Relaxed structures from a DFT study of the aqueous oxidation of the Ge-H bond of GeH(GeH3)F-H (a cluster model of germanium) by HO2⁻; 3 further explicit waters, multistep oxidation

They can include metastable forms and fragments. Learned potentials proposed many of the starting structures.

The reactants' complex (1 F, 2 Ge, 12 H and 5 O atoms, charge -1, singlet), relaxed in B3LYP-D4 in a continuum of water:
20
pbc="F F F"
F 1.516 1.273 -0.78
Ge 1.764 -0.308 -1.676
Ge 2.47 -1.898 0.031
H 0.378 -0.537 -2.301
O -1.399 0.704 0.75
O -0.168 1.021 1.478
O -1.295 -1.831 0.108
O -1.229 2.313 -1.345
O -3.315 1.507 2.347
H 2.806 0.094 -2.733
H 4.005 -1.882 0.138
H 1.845 -1.494 1.375
H 1.992 -3.302 -0.376
H 0.484 1.124 0.757
H -1.316 -0.847 0.348
H -0.885 -1.86 -0.768
H -0.279 2.248 -1.526
H -1.346 1.707 -0.55
H -3.458 0.787 2.978
H -2.571 1.181 1.745

The products' complex (1 F, 2 Ge, 12 H and 5 O atoms, charge -1, singlet), relaxed in B3LYP-D4 in a continuum of water:
20
pbc="F F F"
F 0.665 -0.63 -2.351
Ge -0.619 0.624 -1.248
Ge 1.395 1.411 -0.134
H -0.927 -1.685 -1.211
O -1.471 1.058 2.481
O -1.328 -0.984 -0.672
O 2.059 -2.342 -0.919
O -0.379 -1.498 1.845
O -1.838 1.628 -0.17
H -1.15 1.066 -2.624
H 1.113 2.627 0.772
H 2.46 1.81 -1.175
H 1.972 0.276 0.735
H -1.642 1.306 1.538
H 2.117 -1.92 -0.049
H 1.543 -1.692 -1.465
H 0.576 -1.35 1.772
H -0.717 -1.359 0.924
H -2.756 1.49 -0.452
H -1.073 0.165 2.403

An intermediate (1 F, 2 Ge, 12 H and 5 O atoms, charge -1, singlet), relaxed in B3LYP-D4 in a continuum of water:
20
pbc="F F F"
F -0.753 1.733 -1.88
Ge 0.765 0.54 -1.192
Ge 0.352 1.478 1.019
H 1.745 1.268 -2.13
O 2.122 -0.84 -0.607
O 3.296 -0.224 -0.015
O 0.627 -2.13 1.246
O -2.088 -1.798 0.482
O -2.898 0.523 -0.946
H -0.021 -0.66 -1.75
H 0.547 3.011 0.992
H 1.306 0.899 2.089
H -1.094 1.196 1.47
H 3.051 -0.13 0.923
H 1.235 -1.686 0.597
H 0.741 -1.628 2.067
H -2.257 -0.969 -0.015
H -1.129 -1.81 0.691
H -2.126 1.005 -1.341
H -3.421 0.223 -1.704

An intermediate (1 F, 2 Ge, 12 H and 5 O atoms, charge -1, singlet), relaxed in B3LYP-D4 in a continuum of water:
20
pbc="F F F"
F -1.733 0.807 1.781
Ge -1.556 -0.506 0.048
Ge -0.823 1.53 -1.059
H -0.64 -1.317 0.971
O 1.294 -1.704 -1.936
O 1.829 -2.197 -0.687
O 2.319 0.099 0.649
O 0.661 0.758 2.715
O -1.276 -1.77 -1.418
H -3.072 -0.726 0.21
H -0.42 1.275 -2.53
H -1.966 2.57 -1.061
H 0.382 2.176 -0.343
H 1.986 -1.358 -0.17
H 1.699 0.336 1.388
H 2.206 0.813 0.002
H -0.284 0.819 2.382
H 0.874 1.643 3.045
H 0.294 -1.74 -1.777
H -1.776 -1.508 -2.207
